Relaxed structures: P-43m Cu3TaSe4(110) on Fm-3m CaF2(110)

1 cell of Cu3TaSe4(110) on 2 of CaF2(110), with [001] along [001]; the film is strained by −3.4% and −3.4% in the plane and +2.8% along its normal. The learned potential PET-MAD placed the film on the substrate, for up to three pairs of terminations. DFT then relaxed up to 6 Å on each side of the interface, with the rest of the substrate held and the rest of the film rigid, and the same atoms of each slab alone.

The interface (20 Ca, 15 Cu, 40 F, 20 Se and 5 Ta atoms), relaxed in r2SCAN+rVV10:
100
Lattice="0 5.4269 0 -7.6747 0 0 0 0 53.76" pbc="T T F"
F -7.672 1.426 6.991
F -3.835 1.426 6.991
F -7.671 4 6.999
F -3.834 4 6.999
Ca -5.753 2.713 7.179
Ca -1.916 2.713 7.179
Ca -7.673 0 8.85
Ca -3.836 0 8.85
F -5.754 1.349 8.953
F -1.917 1.349 8.953
F -5.754 4.078 8.955
F -1.916 4.078 8.955
F -7.673 1.355 10.837
F -3.836 1.355 10.837
F -7.674 4.071 10.838
F -3.836 4.071 10.838
Ca -5.755 2.713 10.873
Ca -1.918 2.713 10.873
Ca -3.837 0 12.767
Ca 0 0 12.767
F -5.756 1.357 12.767
F -1.919 1.357 12.767
F -5.756 4.07 12.767
F -1.919 4.07 12.767
F -3.837 1.357 14.685
F 0 1.357 14.685
Ca -5.756 2.713 14.685
Ca -1.919 2.713 14.685
F -3.837 4.07 14.685
F 0 4.07 14.685
Ca -3.837 0 16.604
Ca 0 0 16.604
F -5.756 1.357 16.604
F -1.919 1.357 16.604
F -5.756 4.07 16.604
F -1.919 4.07 16.604
F -3.837 1.357 18.523
F 0 1.357 18.523
Ca -5.756 2.713 18.523
Ca -1.919 2.713 18.523
F -3.837 4.07 18.523
F 0 4.07 18.523
F -5.768 1.372 20.434
F -5.765 4.077 20.443
F -1.918 4.066 20.425
Ca -7.667 5.423 20.43
Ca -3.843 5.423 20.41
F -1.899 1.346 20.468
F -3.895 1.34 22.321
F -3.836 4.044 22.285
F -0.033 4.031 22.324
F -7.576 1.323 22.43
Ca -1.929 2.68 22.389
Ca -5.748 2.752 22.402
F -5.769 4.29 24.15
Ca -3.8 5.406 24.124
F -1.945 1.262 24.184
F -1.997 4.105 24.166
Ca -0.114 5.346 24.188
F -5.489 1.494 24.525
Se -0.294 3.025 26.338
Cu -6.083 1.649 26.366
Se -5.807 0.285 28.258
Se -2.18 0.263 28.332
Ta -0.208 1.655 28.322
Cu -0.163 4.379 28.348
Cu -5.927 1.59 30.336
Se -0.169 3.03 30.349
Cu -2.094 1.572 30.36
Se -4.008 3.035 30.368
Se -6.021 0.248 32.389
Se -2.013 0.253 32.388
Ta -4.015 1.651 32.386
Cu -4.019 4.352 32.389
Cu -5.927 1.575 34.43
Cu -2.093 1.576 34.431
Se -4.01 3.025 34.412
Se -0.171 3.024 34.448
Se -2.184 0.248 36.474
Se -5.85 0.253 36.473
Ta -0.178 1.651 36.472
Cu -0.182 4.352 36.474
Cu -5.93 1.576 38.516
Cu -2.09 1.575 38.516
Se -4.009 3.024 38.534
Se -0.173 3.025 38.498
Se -6.021 0.248 40.56
Se -2.013 0.253 40.559
Ta -4.015 1.651 40.557
Cu -4.019 4.352 40.56
Cu -2.127 1.512 42.632
Cu -5.967 1.618 42.559
Se -4.015 3.025 42.576
Se -0.228 3.016 42.667
Se -5.799 0.237 44.534
Se -2.169 0.254 44.699
Ta -0.198 1.635 44.689
Cu -0.157 4.347 44.685
Cu -5.758 1.872 46.18
Se -7.671 3.036 46.713

The strained slab of P-43m Cu3TaSe4(110) alone (15 Cu, 20 Se and 5 Ta atoms), relaxed in r2SCAN+rVV10:
40
Lattice="0 5.4269 0 -7.6747 0 0 0 0 33.6" pbc="T T F"
Se -7.671 3.002 6.568
Cu -5.778 1.779 7.056
Se -2.154 0.249 8.575
Ta -0.179 1.624 8.607
Cu -0.149 4.331 8.583
Se -5.788 0.208 8.755
Cu -2.106 1.517 10.636
Se -0.221 3.023 10.623
Cu -5.977 1.608 10.712
Se -4.014 3.008 10.695
Se -6.016 0.228 12.714
Se -2.008 0.233 12.714
Ta -4.01 1.63 12.712
Cu -4.014 4.332 12.714
Se -4.005 3.005 14.738
Cu -5.922 1.554 14.756
Cu -2.088 1.556 14.757
Se -0.167 3.003 14.774
Se -5.846 0.233 16.799
Se -2.179 0.228 16.8
Ta -0.173 1.63 16.798
Cu -0.177 4.332 16.8
Cu -5.925 1.556 18.842
Cu -2.085 1.554 18.841
Se -0.168 3.005 18.824
Se -4.004 3.003 18.86
Se -6.016 0.228 20.886
Se -2.008 0.233 20.885
Ta -4.01 1.63 20.883
Cu -4.014 4.332 20.886
Cu -5.962 1.598 22.885
Se -4.01 3.005 22.902
Cu -2.122 1.492 22.958
Se -0.223 2.995 22.993
Se -5.794 0.216 24.86
Se -2.164 0.234 25.025
Ta -0.193 1.615 25.015
Cu -0.152 4.327 25.011
Cu -5.753 1.852 26.506
Se -7.666 3.016 27.039
